Relaxed structures from a DFT study of the etch step (*NH)2(*O)SiF + HF(g) → (*NH)(*O)SiF2 + *NH2 (HF breaking the Si-N back bond, with a neighbouring group of the surface as the proton's relay) on amorphous Si2N2O with 1.7 NH2, 3.4 OH and 3.4 NH per nm²

They can include metastable forms and reference structures, such as a clean host or a free molecule. Learned potentials proposed many of the starting structures, and made any amorphous part.

A slab (FH23N38O17Si35), relaxed in r2SCAN+rVV10 with the first 43 atoms held:
114
Lattice="10.922 0 0 0.0679 10.7905 0 0 0 25" pbc="T T F"
H 0.708 9.594 6
H 10.115 7.177 6.79
N 0.896 10.101 6.853
H 7.609 5.787 6.981
H 4.85 7.588 7.139
H 3.106 3.447 7.18
H 0.412 4.178 7.151
H 6.426 8.573 7.28
H 3.903 5.499 7.486
H 7.761 3.693 7.649
O 9.733 1.228 7.785
H 4.053 0.94 7.923
N 7.094 8.241 7.956
Si 10.594 10.637 7.956
N 2.712 3.195 8.079
Si 4.576 6.609 8.206
Si 7.427 6.565 8.23
Si 10.137 7.73 8.165
N 9.49 9.339 8.226
N 7.232 0.273 8.261
Si 1.631 9.395 8.302
H 3.095 9.39 8.338
N 7.762 3.069 8.437
Si 1.142 3.917 8.402
H 6.286 0.528 8.525
Si 8.35 1.501 8.583
N 0.922 7.84 8.628
Si 3.59 1.934 8.909
Si 7.85 9.495 8.861
N 6.018 6.035 9.082
N 8.939 6.819 9.06
N 0.775 10.541 9.269
N 3.588 7.161 9.469
O 0.424 2.97 9.571
N 1.164 5.246 9.554
Si 1.85 6.815 9.665
O 4.874 2.335 9.835
O 2.588 1.441 10.069
Si 8.107 3.356 10.133
N 8.503 1.684 10.305
N 9.365 4.446 10.44
Si 9.002 6.091 10.548
Si 0.161 4.258 10.594
Si 1.459 0.441 10.607
N 7.648 9.658 10.614
Si 6.162 5.466 10.729
N 6.686 3.829 10.955
Si 3.835 7.179 11.187
Si 7.761 0.539 11.256
Si 5.561 2.57 11.292
O 10.339 6.603 11.29
N 2.104 7.256 11.347
O 2.452 10.036 11.266
N 7.523 6.309 11.388
O 4.799 5.897 11.5
N 0.433 1.041 11.885
N 6.263 1.113 11.973
O 4.388 8.377 12.139
Si 1.808 8.782 12.063
N 0.136 9.107 12.067
O 4.58 3.379 12.284
N 0.423 4.017 12.323
Si 7.957 9.213 12.327
Si 10.424 7.64 12.547
N 8.798 10.73 12.533
Si 10.465 10.613 12.676
Si 0.838 2.413 12.869
Si 8 6.416 13.03
N 8.827 7.915 12.972
N 2.452 2.232 13.335
N 6.638 9.337 13.432
Si 5.93 0.188 13.466
Si 3.694 3.363 13.612
Si 10.743 5.071 13.699
N 0.364 6.74 13.701
N 2.309 8.683 13.716
Si 3.989 8.979 13.66
N 8.984 5.153 13.751
N 4.315 10.683 13.762
O 3.2 4.81 14.148
O 10.906 2.142 14.266
N 6.874 6.451 14.292
O 10.729 10.464 14.301
Si 3.255 1.132 14.426
O 6.635 1.018 14.696
Si 6.448 8.1 14.716
Si 1.368 7.686 14.768
N 4.393 2.404 14.851
O 6.744 3.748 14.904
N 4.774 8.203 14.946
Si 7.713 5.05 14.98
Si 0.338 0.866 15.228
N 0.603 4.565 15.151
Si 6.017 2.362 15.387
Si 2.222 5.036 15.445
H 4.247 7.46 15.398
N 2.019 0.672 15.52
H 0.34 3.658 15.507
H 10.765 9.088 15.524
N 2.342 6.691 15.782
O 0.486 8.471 15.898
O 7.34 8.519 16.023
H 2.294 10.767 16.228
H 7.727 7.774 16.496
H 9.548 0.865 16.646
N 8.282 5.249 16.57
O 10.506 0.952 16.658
F 2.733 4.214 16.702
H 9.24 5.551 16.688
H 2.165 6.922 16.754
N 6.305 2.194 17.063
H 8.049 4.536 17.247
H 6.289 1.251 17.425
H 5.806 2.803 17.696

A slab (F2H24N38O17Si35), relaxed in r2SCAN+rVV10 with the first 43 atoms held:
116
Lattice="10.922 0 0 0.0679 10.7905 0 0 0 25" pbc="T T F"
H 0.708 9.594 6
H 10.115 7.177 6.79
N 0.896 10.101 6.853
H 7.609 5.787 6.981
H 4.85 7.588 7.139
H 3.106 3.447 7.18
H 0.412 4.178 7.151
H 6.426 8.573 7.28
H 3.903 5.499 7.486
H 7.761 3.693 7.649
O 9.733 1.228 7.785
H 4.053 0.94 7.923
N 7.094 8.241 7.956
Si 10.594 10.637 7.956
N 2.712 3.195 8.079
Si 4.576 6.609 8.206
Si 7.427 6.565 8.23
Si 10.137 7.73 8.165
N 9.49 9.339 8.226
N 7.232 0.273 8.261
Si 1.631 9.395 8.302
H 3.095 9.39 8.338
N 7.762 3.069 8.437
Si 1.142 3.917 8.402
H 6.286 0.528 8.525
Si 8.35 1.501 8.583
N 0.922 7.84 8.628
Si 3.59 1.934 8.909
Si 7.85 9.495 8.861
N 6.018 6.035 9.082
N 8.939 6.819 9.06
N 0.775 10.541 9.269
N 3.588 7.161 9.469
O 0.424 2.97 9.571
N 1.164 5.246 9.554
Si 1.85 6.815 9.665
O 4.874 2.335 9.835
O 2.588 1.441 10.069
Si 8.107 3.356 10.133
N 8.503 1.684 10.305
N 9.365 4.446 10.44
Si 9.002 6.091 10.548
Si 0.161 4.258 10.594
Si 1.456 0.443 10.609
N 7.652 9.661 10.612
Si 6.162 5.465 10.729
N 6.686 3.829 10.956
Si 3.832 7.176 11.187
Si 7.764 0.542 11.261
Si 5.559 2.57 11.294
O 10.333 6.603 11.296
N 2.101 7.254 11.346
O 2.449 10.035 11.267
N 7.525 6.308 11.39
O 4.797 5.893 11.498
N 0.427 1.042 11.884
N 6.265 1.115 11.977
O 4.387 8.371 12.141
Si 1.803 8.782 12.062
N 0.132 9.107 12.061
O 4.58 3.374 12.291
N 0.418 4.021 12.323
Si 7.96 9.214 12.32
N 8.797 10.729 12.539
Si 10.427 7.642 12.551
Si 10.468 10.613 12.683
Si 0.822 2.414 12.879
Si 8.009 6.423 13.027
N 8.827 7.919 12.98
N 2.442 2.23 13.327
N 6.628 9.328 13.411
Si 5.916 0.178 13.457
Si 3.679 3.359 13.61
Si 10.755 5.069 13.706
N 0.368 6.74 13.7
N 2.305 8.677 13.714
Si 3.979 8.977 13.656
N 4.302 10.679 13.747
N 8.991 5.166 13.775
O 3.205 4.81 14.15
O 10.879 2.142 14.262
N 6.845 6.427 14.264
O 10.742 10.449 14.299
Si 3.233 1.123 14.416
O 6.603 0.972 14.724
O 6.823 3.639 14.749
Si 6.436 8.082 14.684
Si 1.37 7.682 14.775
N 4.375 2.396 14.855
Si 7.664 5.009 14.908
N 4.772 8.206 14.947
N 0.63 4.553 15.134
Si 0.303 0.872 15.236
Si 5.996 2.355 15.361
H 4.236 7.474 15.408
N 2 0.671 15.506
Si 2.233 5.034 15.454
H 10.772 9.083 15.549
H 0.232 3.822 15.705
N 2.36 6.694 15.784
O 0.499 8.466 15.911
O 7.397 8.393 15.976
H 7.527 9.321 16.191
H 2.27 10.777 16.226
O 10.4 0.875 16.615
N 8.121 5.107 16.589
F 2.744 4.222 16.715
H 2.169 6.921 16.754
H 8.44 6.033 16.862
H 10.14 1.739 16.976
H 9.117 4.116 16.97
N 6.158 2.433 17.058
H 7.346 4.836 17.193
F 9.78 3.389 17.275
H 6.994 2.075 17.497
H 5.345 2.225 17.617

A slab (F2H24N38O17Si35), relaxed in r2SCAN+rVV10 with the first 43 atoms held:
116
Lattice="10.922 0 0 0.0679 10.7905 0 0 0 25" pbc="T T F"
H 0.708 9.594 6
H 10.115 7.177 6.79
N 0.896 10.101 6.853
H 7.609 5.787 6.981
H 4.85 7.588 7.139
H 3.106 3.447 7.18
H 0.412 4.178 7.151
H 6.426 8.573 7.28
H 3.903 5.499 7.486
H 7.761 3.693 7.649
O 9.733 1.228 7.785
H 4.053 0.94 7.923
N 7.094 8.241 7.956
Si 10.594 10.637 7.956
N 2.712 3.195 8.079
Si 4.576 6.609 8.206
Si 7.427 6.565 8.23
Si 10.137 7.73 8.165
N 9.49 9.339 8.226
N 7.232 0.273 8.261
Si 1.631 9.395 8.302
H 3.095 9.39 8.338
N 7.762 3.069 8.437
Si 1.142 3.917 8.402
H 6.286 0.528 8.525
Si 8.35 1.501 8.583
N 0.922 7.84 8.628
Si 3.59 1.934 8.909
Si 7.85 9.495 8.861
N 6.018 6.035 9.082
N 8.939 6.819 9.06
N 0.775 10.541 9.269
N 3.588 7.161 9.469
O 0.424 2.97 9.571
N 1.164 5.246 9.554
Si 1.85 6.815 9.665
O 4.874 2.335 9.835
O 2.588 1.441 10.069
Si 8.107 3.356 10.133
N 8.503 1.684 10.305
N 9.365 4.446 10.44
Si 9.002 6.091 10.548
Si 0.161 4.258 10.594
Si 1.459 0.44 10.609
N 7.653 9.661 10.611
Si 6.164 5.464 10.728
N 6.687 3.829 10.953
Si 3.831 7.164 11.187
Si 7.766 0.541 11.259
Si 5.561 2.573 11.289
O 10.333 6.609 11.294
N 2.102 7.251 11.348
O 2.451 10.024 11.261
N 7.523 6.308 11.393
O 4.795 5.883 11.494
N 0.438 1.04 11.889
N 6.266 1.117 11.967
Si 1.796 8.777 12.059
N 0.129 9.107 12.073
O 4.4 8.342 12.159
O 4.577 3.379 12.276
N 0.414 4.02 12.326
Si 7.96 9.211 12.315
N 8.799 10.728 12.537
Si 10.418 7.64 12.557
Si 10.468 10.617 12.687
Si 0.839 2.418 12.876
Si 8 6.413 13.037
N 8.82 7.916 12.978
N 2.453 2.233 13.342
Si 5.916 0.189 13.444
N 6.622 9.334 13.398
Si 3.701 3.357 13.611
Si 3.972 8.997 13.636
Si 10.732 5.072 13.716
N 0.362 6.74 13.706
N 2.307 8.677 13.71
N 4.301 10.687 13.727
N 8.97 5.165 13.78
O 3.22 4.81 14.144
O 10.899 2.142 14.264
N 6.852 6.472 14.291
O 10.736 10.469 14.311
Si 3.259 1.134 14.44
O 6.622 0.97 14.702
Si 6.459 8.116 14.689
N 4.416 2.394 14.836
Si 1.367 7.684 14.774
O 6.811 3.693 14.853
Si 7.672 5.065 15.007
N 4.768 8.279 14.998
N 0.624 4.561 15.143
Si 0.346 0.876 15.239
Si 6.04 2.345 15.38
Si 2.239 5.036 15.441
H 4.26 7.475 15.378
N 2.023 0.688 15.534
H 10.772 9.085 15.545
H 0.343 3.682 15.551
N 2.368 6.696 15.769
O 0.502 8.471 15.908
O 7.358 8.483 16.004
H 4.659 9.422 16.113
H 2.276 0.098 16.319
H 7.224 9.366 16.364
N 8.042 5.275 16.636
H 9.549 1.006 16.655
O 10.51 0.983 16.665
F 2.75 4.216 16.696
H 2.201 6.925 16.744
F 4.624 10.181 16.745
H 8.489 6.126 16.944
N 6.35 2.206 17.05
H 8.274 4.486 17.217
H 5.952 1.384 17.489
H 6.142 3.014 17.621

A slab (F2H24N38O17Si35), relaxed in r2SCAN+rVV10 with the first 43 atoms held:
116
Lattice="10.922 0 0 0.0679 10.7905 0 0 0 25" pbc="T T F"
H 0.708 9.594 6
H 10.115 7.177 6.79
N 0.896 10.101 6.853
H 7.609 5.787 6.981
H 4.85 7.588 7.139
H 3.106 3.447 7.18
H 0.412 4.178 7.151
H 6.426 8.573 7.28
H 3.903 5.499 7.486
H 7.761 3.693 7.649
O 9.733 1.228 7.785
H 4.053 0.94 7.923
N 7.094 8.241 7.956
Si 10.594 10.637 7.956
N 2.712 3.195 8.079
Si 4.576 6.609 8.206
Si 7.427 6.565 8.23
Si 10.137 7.73 8.165
N 9.49 9.339 8.226
N 7.232 0.273 8.261
Si 1.631 9.395 8.302
H 3.095 9.39 8.338
N 7.762 3.069 8.437
Si 1.142 3.917 8.402
H 6.286 0.528 8.525
Si 8.35 1.501 8.583
N 0.922 7.84 8.628
Si 3.59 1.934 8.909
Si 7.85 9.495 8.861
N 6.018 6.035 9.082
N 8.939 6.819 9.06
N 0.775 10.541 9.269
N 3.588 7.161 9.469
O 0.424 2.97 9.571
N 1.164 5.246 9.554
Si 1.85 6.815 9.665
O 4.874 2.335 9.835
O 2.588 1.441 10.069
Si 8.107 3.356 10.133
N 8.503 1.684 10.305
N 9.365 4.446 10.44
Si 9.002 6.091 10.548
Si 0.161 4.258 10.594
Si 1.457 0.443 10.606
N 7.656 9.655 10.613
Si 6.168 5.47 10.734
N 6.687 3.83 10.953
Si 3.838 7.177 11.182
Si 7.763 0.536 11.256
Si 5.564 2.57 11.292
O 10.343 6.614 11.277
N 2.105 7.257 11.346
O 2.454 10.039 11.263
N 7.528 6.313 11.401
O 4.8 5.896 11.501
N 0.434 1.038 11.891
N 6.265 1.109 11.966
O 4.394 8.381 12.121
Si 1.818 8.785 12.058
N 0.148 9.111 12.099
O 4.576 3.384 12.275
N 0.426 4.017 12.319
Si 7.957 9.204 12.327
Si 10.432 7.634 12.544
N 8.8 10.724 12.535
Si 10.463 10.618 12.685
Si 0.843 2.418 12.864
N 8.841 7.916 12.981
Si 8.011 6.417 13.051
N 2.456 2.231 13.324
N 6.633 9.321 13.422
Si 5.94 0.176 13.459
Si 3.696 3.365 13.606
Si 4.015 8.973 13.646
Si 10.733 5.055 13.701
N 0.38 6.719 13.686
N 2.33 8.676 13.708
N 4.321 10.676 13.748
N 8.989 5.149 13.752
O 3.195 4.805 14.161
O 10.906 2.156 14.259
N 6.912 6.464 14.334
O 10.716 10.493 14.331
Si 3.269 1.13 14.404
O 6.638 1.002 14.685
O 6.738 3.71 14.737
Si 1.406 7.648 14.721
N 4.393 2.401 14.842
Si 6.455 8.104 14.755
N 4.773 8.191 14.938
Si 7.7 5.005 14.981
N 0.605 4.549 15.141
Si 0.349 0.909 15.236
Si 6.029 2.365 15.341
H 10.954 9.261 15.281
H 4.254 7.448 15.393
N 2.033 0.671 15.504
Si 2.212 5.011 15.456
H 0.235 3.744 15.618
N 2.324 6.674 15.788
O 0.478 8.53 15.782
O 7.204 8.58 16.107
H 2.312 10.723 16.166
H 8.052 8.199 16.378
H 10.336 7.895 16.543
O 10.462 0.964 16.637
N 8.184 4.959 16.58
F 2.713 4.2 16.725
H 2.195 6.929 16.76
N 6.3 2.275 17.024
H 8.769 5.652 17.017
F 9.569 7.506 17.029
H 7.869 4.205 17.173
H 0.023 1.201 17.429
H 6.605 1.383 17.385
H 5.631 2.702 17.646

A slab (F2H24N38O17Si35), relaxed in r2SCAN+rVV10 with the first 43 atoms held:
116
Lattice="10.922 0 0 0.0679 10.7905 0 0 0 25" pbc="T T F"
H 0.708 9.594 6
H 10.115 7.177 6.79
N 0.896 10.101 6.853
H 7.609 5.787 6.981
H 4.85 7.588 7.139
H 3.106 3.447 7.18
H 0.412 4.178 7.151
H 6.426 8.573 7.28
H 3.903 5.499 7.486
H 7.761 3.693 7.649
O 9.733 1.228 7.785
H 4.053 0.94 7.923
N 7.094 8.241 7.956
Si 10.594 10.637 7.956
N 2.712 3.195 8.079
Si 4.576 6.609 8.206
Si 7.427 6.565 8.23
Si 10.137 7.73 8.165
N 9.49 9.339 8.226
N 7.232 0.273 8.261
Si 1.631 9.395 8.302
H 3.095 9.39 8.338
N 7.762 3.069 8.437
Si 1.142 3.917 8.402
H 6.286 0.528 8.525
Si 8.35 1.501 8.583
N 0.922 7.84 8.628
Si 3.59 1.934 8.909
Si 7.85 9.495 8.861
N 6.018 6.035 9.082
N 8.939 6.819 9.06
N 0.775 10.541 9.269
N 3.588 7.161 9.469
O 0.424 2.97 9.571
N 1.164 5.246 9.554
Si 1.85 6.815 9.665
O 4.874 2.335 9.835
O 2.588 1.441 10.069
Si 8.107 3.356 10.133
N 8.503 1.684 10.305
N 9.365 4.446 10.44
Si 9.002 6.091 10.548
Si 0.161 4.258 10.594
Si 1.456 0.442 10.609
N 7.652 9.661 10.612
Si 6.161 5.465 10.728
N 6.686 3.829 10.955
Si 3.832 7.174 11.187
Si 7.764 0.542 11.26
Si 5.56 2.571 11.294
O 10.334 6.6 11.299
N 2.101 7.253 11.347
O 2.449 10.034 11.267
N 7.524 6.31 11.387
O 4.796 5.891 11.497
N 0.427 1.041 11.885
N 6.267 1.117 11.976
O 4.388 8.369 12.14
Si 1.804 8.78 12.062
N 0.132 9.105 12.061
O 4.581 3.376 12.291
N 0.416 4.017 12.327
Si 7.959 9.215 12.32
N 8.798 10.729 12.537
Si 10.425 7.642 12.552
Si 10.467 10.611 12.682
Si 0.826 2.41 12.878
Si 8.004 6.425 13.024
N 8.826 7.919 12.977
N 2.445 2.229 13.326
N 6.63 9.332 13.412
Si 5.92 0.185 13.46
Si 3.683 3.357 13.613
Si 10.751 5.072 13.704
N 0.364 6.741 13.705
N 2.307 8.676 13.713
Si 3.982 8.978 13.654
N 4.307 10.678 13.739
N 8.988 5.167 13.767
O 3.201 4.807 14.151
O 10.896 2.138 14.276
N 6.846 6.434 14.265
O 10.745 10.451 14.297
Si 3.242 1.119 14.411
O 6.603 0.984 14.723
Si 6.438 8.089 14.686
O 6.824 3.653 14.782
Si 1.369 7.686 14.775
N 4.377 2.392 14.852
Si 7.671 5.019 14.91
N 4.772 8.209 14.947
Si 0.323 0.859 15.244
N 0.609 4.563 15.151
Si 5.994 2.362 15.382
H 4.239 7.474 15.406
N 2.017 0.651 15.498
H 0.328 3.675 15.539
Si 2.226 5.034 15.452
H 10.764 9.083 15.556
N 2.35 6.691 15.784
O 0.497 8.468 15.912
O 7.394 8.402 15.98
H 7.491 9.329 16.219
H 2.296 10.774 16.23
O 10.48 0.873 16.65
N 8.171 5.147 16.579
F 2.733 4.21 16.707
H 8.732 5.975 16.762
H 2.163 6.919 16.755
H 9.957 1.649 16.922
H 8.803 3.935 17.021
N 6.125 2.44 17.07
H 7.373 5.167 17.21
F 9.127 3.018 17.382
H 7.019 2.311 17.522
H 5.357 2.133 17.644

A slab (F2H24N38O17Si35), relaxed in r2SCAN+rVV10 with the first 43 atoms held:
116
Lattice="10.922 0 0 0.0679 10.7905 0 0 0 25" pbc="T T F"
H 0.708 9.594 6
H 10.115 7.177 6.79
N 0.896 10.101 6.853
H 7.609 5.787 6.981
H 4.85 7.588 7.139
H 3.106 3.447 7.18
H 0.412 4.178 7.151
H 6.426 8.573 7.28
H 3.903 5.499 7.486
H 7.761 3.693 7.649
O 9.733 1.228 7.785
H 4.053 0.94 7.923
N 7.094 8.241 7.956
Si 10.594 10.637 7.956
N 2.712 3.195 8.079
Si 4.576 6.609 8.206
Si 7.427 6.565 8.23
Si 10.137 7.73 8.165
N 9.49 9.339 8.226
N 7.232 0.273 8.261
Si 1.631 9.395 8.302
H 3.095 9.39 8.338
N 7.762 3.069 8.437
Si 1.142 3.917 8.402
H 6.286 0.528 8.525
Si 8.35 1.501 8.583
N 0.922 7.84 8.628
Si 3.59 1.934 8.909
Si 7.85 9.495 8.861
N 6.018 6.035 9.082
N 8.939 6.819 9.06
N 0.775 10.541 9.269
N 3.588 7.161 9.469
O 0.424 2.97 9.571
N 1.164 5.246 9.554
Si 1.85 6.815 9.665
O 4.874 2.335 9.835
O 2.588 1.441 10.069
Si 8.107 3.356 10.133
N 8.503 1.684 10.305
N 9.365 4.446 10.44
Si 9.002 6.091 10.548
Si 0.161 4.258 10.594
Si 1.466 0.428 10.613
N 7.659 9.663 10.609
Si 6.16 5.466 10.721
N 6.689 3.832 10.952
Si 3.834 7.165 11.19
Si 7.773 0.541 11.261
Si 5.57 2.569 11.285
O 10.328 6.614 11.299
O 2.446 10.011 11.275
N 7.51 6.335 11.358
N 2.102 7.238 11.35
O 4.792 5.877 11.491
N 0.451 1.021 11.906
N 6.272 1.115 11.965
Si 1.81 8.756 12.082
N 0.143 9.087 12.127
O 4.397 8.345 12.162
O 4.579 3.367 12.267
N 0.397 4.007 12.337
Si 7.96 9.212 12.31
N 8.808 10.724 12.536
Si 10.416 7.617 12.586
Si 10.473 10.603 12.706
Si 0.843 2.415 12.871
Si 7.958 6.431 13.003
N 8.813 7.919 12.989
N 2.456 2.265 13.342
Si 5.913 0.181 13.44
N 6.623 9.336 13.388
Si 3.717 3.366 13.607
Si 10.654 5.03 13.713
N 8.901 5.16 13.693
N 0.339 6.683 13.728
N 2.329 8.61 13.73
Si 3.992 8.978 13.669
N 4.292 10.689 13.716
O 3.349 4.85 14.156
O 10.916 2.141 14.261
N 6.818 6.481 14.253
O 10.705 10.471 14.35
Si 3.255 1.139 14.413
O 6.616 0.971 14.696
Si 6.456 8.13 14.699
N 4.405 2.397 14.847
O 6.777 3.688 14.765
Si 1.402 7.576 14.768
Si 7.628 5.064 14.94
N 4.804 8.302 15.004
Si 0.349 0.891 15.245
N 0.319 4.525 15.236
Si 6.042 2.354 15.348
H 10.951 9.134 15.426
N 2.027 0.65 15.5
H 0.053 3.635 15.615
H 4.297 7.641 15.574
Si 3.214 5.217 15.726
H 8.293 8.675 15.835
H 0.164 5.241 15.934
N 2.371 6.665 15.862
O 0.524 8.422 15.866
O 7.358 8.534 16.011
H 2.303 10.707 16.168
F 4.687 5.428 16.31
N 8.094 5.222 16.55
H 9.575 1.037 16.682
O 10.537 1.013 16.682
F 2.678 4.088 16.691
H 2.192 6.976 16.81
N 6.377 2.266 17.022
H 8.196 6.125 16.983
H 7.952 4.472 17.207
H 6.267 1.358 17.453
H 5.948 2.968 17.609

A slab (F2H24N38O17Si35), relaxed in r2SCAN+rVV10 with the first 43 atoms held:
116
Lattice="10.922 0 0 0.0679 10.7905 0 0 0 25" pbc="T T F"
H 0.708 9.594 6
H 10.115 7.177 6.79
N 0.896 10.101 6.853
H 7.609 5.787 6.981
H 4.85 7.588 7.139
H 3.106 3.447 7.18
H 0.412 4.178 7.151
H 6.426 8.573 7.28
H 3.903 5.499 7.486
H 7.761 3.693 7.649
O 9.733 1.228 7.785
H 4.053 0.94 7.923
N 7.094 8.241 7.956
Si 10.594 10.637 7.956
N 2.712 3.195 8.079
Si 4.576 6.609 8.206
Si 7.427 6.565 8.23
Si 10.137 7.73 8.165
N 9.49 9.339 8.226
N 7.232 0.273 8.261
Si 1.631 9.395 8.302
H 3.095 9.39 8.338
N 7.762 3.069 8.437
Si 1.142 3.917 8.402
H 6.286 0.528 8.525
Si 8.35 1.501 8.583
N 0.922 7.84 8.628
Si 3.59 1.934 8.909
Si 7.85 9.495 8.861
N 6.018 6.035 9.082
N 8.939 6.819 9.06
N 0.775 10.541 9.269
N 3.588 7.161 9.469
O 0.424 2.97 9.571
N 1.164 5.246 9.554
Si 1.85 6.815 9.665
O 4.874 2.335 9.835
O 2.588 1.441 10.069
Si 8.107 3.356 10.133
N 8.503 1.684 10.305
N 9.365 4.446 10.44
Si 9.002 6.091 10.548
Si 0.161 4.258 10.594
Si 1.464 0.431 10.613
N 7.656 9.662 10.612
Si 6.156 5.461 10.717
N 6.688 3.829 10.952
Si 3.836 7.167 11.189
Si 7.774 0.538 11.258
Si 5.573 2.563 11.283
N 7.505 6.33 11.346
O 10.33 6.602 11.307
O 2.444 10.01 11.27
N 2.103 7.236 11.352
O 4.788 5.875 11.488
N 0.457 1.025 11.911
N 6.275 1.112 11.963
Si 1.802 8.756 12.073
N 0.135 9.083 12.106
O 4.4 8.353 12.155
O 4.586 3.355 12.273
N 0.387 4.01 12.347
Si 7.957 9.217 12.323
N 8.811 10.728 12.535
Si 10.407 7.618 12.584
Si 10.475 10.599 12.701
Si 0.835 2.418 12.886
Si 7.938 6.432 12.988
N 8.803 7.911 12.973
Si 5.917 0.192 13.446
N 2.45 2.294 13.365
N 6.628 9.346 13.415
Si 3.732 3.373 13.615
Si 10.644 5.04 13.725
N 8.891 5.16 13.685
N 0.331 6.696 13.742
N 2.325 8.625 13.721
Si 3.99 8.997 13.654
N 4.289 10.711 13.708
O 3.419 4.88 14.153
N 6.78 6.463 14.217
O 10.916 2.129 14.281
O 10.723 10.444 14.331
Si 3.25 1.152 14.421
O 6.621 1.005 14.686
Si 6.456 8.116 14.709
Si 1.401 7.603 14.766
N 4.398 2.408 14.867
O 6.726 3.743 14.874
Si 7.638 5.086 14.93
N 4.8 8.324 14.985
Si 0.343 0.854 15.243
N 0.183 4.547 15.285
Si 6.03 2.355 15.385
N 2.027 0.648 15.506
H 0.223 3.607 15.627
H 4.282 7.751 15.633
H 10.821 9.014 15.563
Si 3.319 5.28 15.71
N 2.38 6.668 15.848
H 0.672 5.206 15.865
O 0.563 8.409 15.92
O 7.386 8.43 16.011
H 2.307 10.696 16.162
F 4.764 5.511 16.335
H 7.837 7.643 16.357
N 8.237 5.434 16.493
H 9.241 5.293 16.56
H 9.571 0.887 16.683
O 10.531 0.949 16.681
F 2.737 4.147 16.65
H 2.187 6.965 16.798
N 6.344 2.184 17.05
H 7.782 4.991 17.279
H 6.284 1.251 17.432
H 5.936 2.844 17.695

A slab (F2H24N38O17Si35), relaxed in r2SCAN+rVV10 with the first 43 atoms held:
116
Lattice="10.922 0 0 0.0679 10.7905 0 0 0 25" pbc="T T F"
H 0.708 9.594 6
H 10.115 7.177 6.79
N 0.896 10.101 6.853
H 7.609 5.787 6.981
H 4.85 7.588 7.139
H 3.106 3.447 7.18
H 0.412 4.178 7.151
H 6.426 8.573 7.28
H 3.903 5.499 7.486
H 7.761 3.693 7.649
O 9.733 1.228 7.785
H 4.053 0.94 7.923
N 7.094 8.241 7.956
Si 10.594 10.637 7.956
N 2.712 3.195 8.079
Si 4.576 6.609 8.206
Si 7.427 6.565 8.23
Si 10.137 7.73 8.165
N 9.49 9.339 8.226
N 7.232 0.273 8.261
Si 1.631 9.395 8.302
H 3.095 9.39 8.338
N 7.762 3.069 8.437
Si 1.142 3.917 8.402
H 6.286 0.528 8.525
Si 8.35 1.501 8.583
N 0.922 7.84 8.628
Si 3.59 1.934 8.909
Si 7.85 9.495 8.861
N 6.018 6.035 9.082
N 8.939 6.819 9.06
N 0.775 10.541 9.269
N 3.588 7.161 9.469
O 0.424 2.97 9.571
N 1.164 5.246 9.554
Si 1.85 6.815 9.665
O 4.874 2.335 9.835
O 2.588 1.441 10.069
Si 8.107 3.356 10.133
N 8.503 1.684 10.305
N 9.365 4.446 10.44
Si 9.002 6.091 10.548
Si 0.161 4.258 10.594
Si 1.466 0.428 10.613
N 7.659 9.663 10.609
Si 6.16 5.466 10.721
N 6.689 3.832 10.952
Si 3.834 7.165 11.19
Si 7.772 0.541 11.261
Si 5.57 2.569 11.284
O 10.328 6.614 11.3
O 2.446 10.011 11.275
N 7.51 6.335 11.358
N 2.102 7.239 11.35
O 4.791 5.877 11.491
N 0.452 1.021 11.906
N 6.272 1.115 11.965
Si 1.81 8.756 12.082
N 0.143 9.087 12.128
O 4.397 8.346 12.161
O 4.579 3.367 12.268
N 0.397 4.007 12.337
Si 7.96 9.211 12.309
N 8.808 10.724 12.536
Si 10.416 7.616 12.586
Si 10.473 10.603 12.707
Si 0.843 2.415 12.871
Si 7.957 6.43 13.003
N 8.813 7.919 12.989
N 2.456 2.265 13.343
Si 5.914 0.181 13.44
N 6.623 9.336 13.388
Si 3.718 3.366 13.607
Si 10.654 5.03 13.713
N 8.901 5.159 13.693
N 0.34 6.683 13.728
N 2.33 8.61 13.73
Si 3.992 8.977 13.669
N 4.292 10.689 13.717
O 3.35 4.85 14.156
O 10.917 2.141 14.261
N 6.818 6.48 14.253
Si 3.255 1.139 14.413
O 10.701 10.472 14.351
O 6.617 0.971 14.696
Si 6.457 8.13 14.699
N 4.406 2.397 14.847
O 6.779 3.688 14.768
Si 1.402 7.576 14.768
Si 7.629 5.064 14.941
N 4.805 8.301 15.004
Si 0.348 0.892 15.245
N 0.319 4.525 15.236
Si 6.043 2.352 15.348
H 10.951 9.134 15.425
N 2.027 0.649 15.499
H 0.052 3.635 15.616
H 4.297 7.641 15.574
Si 3.215 5.217 15.726
H 8.288 8.71 15.824
H 0.165 5.241 15.934
N 2.371 6.665 15.862
O 0.525 8.423 15.866
O 7.36 8.535 16.008
H 2.302 10.704 16.166
F 4.687 5.428 16.31
N 8.097 5.224 16.55
H 9.576 1.05 16.684
O 10.537 1.016 16.683
F 2.679 4.088 16.691
H 2.192 6.976 16.811
N 6.377 2.261 17.022
H 8.204 6.128 16.979
H 7.951 4.478 17.21
H 6.263 1.354 17.452
H 5.949 2.964 17.611
